Relaxed surfaces of Cs4CdAgSnSb (Cm)

Miller indices refer to the conventional cell with roughly a = 8.6 Å, b = 11.7 Å, c = 7.0 Å, beta = 90.3°. A slab's termination, or an adsorbate's site, needn't be the most stable one. Unless it was free, the lattice is the bulk crystal's, which may come from another functional.

A (11-1) slab (3 Ag, 3 Cd, 12 Cs, 3 Sb and 3 Sn atoms), relaxed in r2SCAN+rVV10 with the first 10 atoms held:
24
Lattice="7.2954 0 0 -2.2051 9.6196 0 0 0 30.6942" pbc="T T F"
Cs 3.806 0.26 12.77
Ag -0.011 2.327 13.057
Cs 3.303 4.362 13.397
Cs 4.877 8.147 14.46
Sn 6.006 2.239 15.446
Cd -0.067 4.638 15.535
Sb 1.238 7.063 15.494
Cs 2.324 1.019 16.655
Cs 3.744 4.886 17.637
Ag -0.073 6.953 17.924
Ag 4.749 7.71 8.393
Cs 0.898 9.05 8.424
Cs 4.887 3.664 9.343
Sb 1.316 2.425 10.579
Cd 7.234 0.094 10.67
Sn 3.737 7.276 10.76
Cs 0.149 5.926 11.744
Cs 3.278 8.98 18.257
Cs -0.3 3.239 19.326
Sn -1.312 6.868 20.332
Sb 3.387 2.05 20.392
Cd 0.012 9.225 20.378
Cs 2.51 5.489 21.741
Cs 6.302 0.395 22.363
